Relaxed crystal structures

Ba4MgTa10O30 (Imm2), relaxed in HSE06:
{"group": "Imm2", "cell": {"a": 7.789, "b": 10.224, "c": 15.159}, "sites": [["Ba", "2a", 0, 0, 0], ["Ba", "2a", 0, 0, 0.4113], ["Ba", "2b", 0, 0.5, 0.4911], ["Ba", "2b", 0, 0.5, 0.8979], ["Mg", "2a", 0, 0, 0.6759], ["Ta", "4c", 0.2508, 0, 0.2021], ["Ta", "8e", 0.2486, 0.313, 0.073], ["Ta", "8e", 0.2503, 0.3164, 0.3246], ["O", "2a", 0, 0, 0.1852], ["O", "2b", 0, 0.5, 0.7205], ["O", "4c", 0.2375, 0, 0.8732], ["O", "4c", 0.2815, 0, 0.5369], ["O", "4d", 0, 0.1409, 0.5721], ["O", "4d", 0, 0.1948, 0.8481], ["O", "4d", 0, 0.2977, 0.0798], ["O", "4d", 0, 0.3334, 0.3312], ["O", "8e", 0.213, 0.1345, 0.7048], ["O", "8e", 0.223, 0.3695, 0.609], ["O", "8e", 0.2337, 0.2468, 0.4553], ["O", "8e", 0.2321, 0.1301, 0.298]]}

Ba2MgSi2O7 (P-421m), relaxed in HSE06:
{"group": "P-42_1m", "cell": {"a": 8.213, "c": 5.426}, "sites": [["Ba", "4e", 0.1655, 0.6655, 0.4897], ["Mg", "2a", 0, 0, 0], ["Si", "4e", 0.3631, 0.8631, 0.0454], ["O", "2c", 0, 0.5, 0.8595], ["O", "4e", 0.3597, 0.8597, 0.7497], ["O", "8f", 0.078, 0.1945, 0.8227]]}

Ba2MgB6O12 (R-3), relaxed in HSE06:
{"group": "R-3", "cell": {"a": 7.074, "c": 16.904}, "sites": [["Ba", "6c", 0, 0, 0.2084], ["Mg", "3a", 0, 0, 0], ["B", "18f", 0.0563, 0.2238, 0.5884], ["O", "18f", 0.0061, 0.7677, 0.0793], ["O", "18f", 0.0536, 0.215, 0.4118]]}

Ba2MgGe2O7 (P-421m), relaxed in HSE06:
{"group": "P-42_1m", "cell": {"a": 8.391, "c": 5.568}, "sites": [["Ba", "4e", 0.1658, 0.6658, 0.4904], ["Mg", "2a", 0, 0, 0], ["Ge", "4e", 0.3592, 0.8592, 0.0426], ["O", "2c", 0, 0.5, 0.8383], ["O", "4e", 0.3613, 0.8613, 0.7328], ["O", "8f", 0.0799, 0.183, 0.8153]]}

BaMgF4 (Cmc21), relaxed in HSE06:
{"group": "Cmc2_1", "cell": {"a": 4.115, "b": 14.71, "c": 5.858}, "sites": [["Ba", "4a", 0, 0.1507, 0], ["Mg", "4a", 0, 0.4163, 0.0419], ["F", "4a", 0, 0.0789, 0.5553], ["F", "4a", 0, 0.3045, 0.2314], ["F", "4a", 0, 0.338, 0.7741], ["F", "4a", 0, 0.4729, 0.3578]]}

Li2BaMg(PO4)2 (P-3), relaxed in HSE06:
{"group": "P-3", "cell": {"a": 5.039, "c": 7.1}, "sites": [["Li", "2d", "1/3", "2/3", 0.2603], ["Ba", "1a", 0, 0, 0], ["Mg", "1b", 0, 0, 0.5], ["P", "2d", "1/3", "2/3", 0.7498], ["O", "2d", "1/3", "2/3", 0.9659], ["O", "6g", 0.062, 0.3603, 0.6805]]}

K2BaMg(PO4)2 (P-3m1), relaxed in HSE06:
{"group": "P-3m1", "cell": {"a": 5.443, "c": 7.26}, "sites": [["K", "2d", "1/3", "2/3", 0.3216], ["Ba", "1a", 0, 0, 0], ["Mg", "1b", 0, 0, 0.5], ["P", "2d", "1/3", "2/3", 0.7509], ["O", "2d", "1/3", "2/3", 0.9602], ["O", "6i", 0.1789, 0.8211, 0.6778]]}

BaCa2MgSi2O8 (P-3), relaxed in HSE06:
{"group": "P-3", "cell": {"a": 5.431, "c": 6.802}, "sites": [["Ba", "1a", 0, 0, 0], ["Ca", "2d", "1/3", "2/3", 0.3391], ["Mg", "1b", 0, 0, 0.5], ["Si", "2d", "1/3", "2/3", 0.7724], ["O", "2d", "1/3", "2/3", 0.0075], ["O", "6g", 0.1155, 0.3548, 0.6756]]}

Ba4Bi3MgO12 (Im-3m), relaxed in HSE06:
{"group": "Im-3m", "cell": {"a": 8.476}, "sites": [["Ba", "8c", 0.25, 0.25, 0.25], ["Bi", "6b", 0, 0.5, 0.5], ["Mg", "2a", 0, 0, 0], ["O", "12d", 0.25, 0, 0.5], ["O", "12e", 0.2548, 0, 0]]}

Ba3MgSb2O9 (P63/mmc), relaxed in HSE06:
{"group": "P6_3/mmc", "cell": {"a": 5.852, "c": 14.452}, "sites": [["Ba", "2b", 0, 0, 0.25], ["Ba", "4f", "1/3", "2/3", 0.0883], ["Mg", "2a", 0, 0, 0], ["Sb", "4f", "1/3", "2/3", 0.6515], ["O", "6h", 0.5193, 0.0386, 0.25], ["O", "12k", 0.1697, 0.3394, 0.5841]]}

Ba3MgTa2O9 (P63/mmc), relaxed in HSE06:
{"group": "P6_3/mmc", "cell": {"a": 5.869, "c": 14.348}, "sites": [["Ba", "2b", 0, 0, 0.25], ["Ba", "4f", "1/3", "2/3", 0.0988], ["Mg", "2a", 0, 0, 0], ["Ta", "4f", "1/3", "2/3", 0.6484], ["O", "6h", 0.5179, 0.0358, 0.25], ["O", "12k", 0.1699, 0.3398, 0.5844]]}
